Relaxed surfaces of CuZn2InSe4 (I-42m)

Miller indices refer to the conventional cell with roughly a = 5.8 Å, c = 11.6 Å. A slab's termination, or an adsorbate's site, needn't be the most stable one. Unless it was free, the lattice is the bulk crystal's, which may come from another functional.

A (001) slab (2 Cu, 2 In, 8 Se and 4 Zn atoms), relaxed in RPBE:
16
Lattice="5.8772 0 0 0 5.8772 0 0 0 26.1255" pbc="T T F"
Zn 0 2.939 8.402
Se 4.293 1.29 8.541
Se 1.584 4.587 8.541
Cu 0 0 9.98
In 2.939 2.939 10.172
Se 1.355 1.371 11.622
Se 4.522 4.506 11.622
Zn 2.939 0 13.05
Zn 0 2.939 13.075
Se 4.293 1.567 14.504
Se 1.584 4.31 14.504
In 0 0 15.954
Cu 2.939 2.939 16.145
Se 1.354 1.648 17.584
Se 4.523 4.229 17.584
Zn 2.939 0 17.724

A (001) slab with CO added as an adsorbate (1 C, 2 Cu, 2 In, 1 O, 8 Se and 4 Zn atoms), relaxed in RPBE with the first 11 atoms held:
18
Lattice="5.8772 0 0 0 5.8772 0 0 0 26.1255" pbc="T T F"
Zn 0 2.939 7.152
Se 4.293 1.29 7.291
Se 1.584 4.587 7.291
Cu 0 0 8.73
In 2.939 2.939 8.922
Se 1.355 1.371 10.372
Se 4.522 4.506 10.372
Zn 2.939 0 11.8
Zn 0 2.939 11.825
Se 4.293 1.567 13.254
Se 1.584 4.31 13.254
In 5.875 5.875 14.702
Cu 2.935 2.937 14.893
Se 1.352 1.645 16.333
Se 4.52 4.228 16.333
Zn 2.934 5.874 16.492
O 1.239 4.191 20.192
C 0.423 3.513 20.607

A (001) slab with CO added as an adsorbate (1 C, 2 Cu, 2 In, 1 O, 8 Se and 4 Zn atoms), relaxed in RPBE with the first 11 atoms held:
18
Lattice="5.8772 0 0 0 5.8772 0 0 0 26.1255" pbc="T T F"
Zn 0 2.939 7.152
Se 4.293 1.29 7.291
Se 1.584 4.587 7.291
Cu 0 0 8.73
In 2.939 2.939 8.922
Se 1.355 1.371 10.372
Se 4.522 4.506 10.372
Zn 2.939 0 11.8
Zn 0 2.939 11.825
Se 4.293 1.567 13.254
Se 1.584 4.31 13.254
In 0 0 14.702
Cu 2.939 2.942 14.895
Se 1.359 1.645 16.332
Se 4.527 4.228 16.333
Zn 2.933 5.865 16.499
C 1.365 4.637 20
O 0.588 4.332 20.776
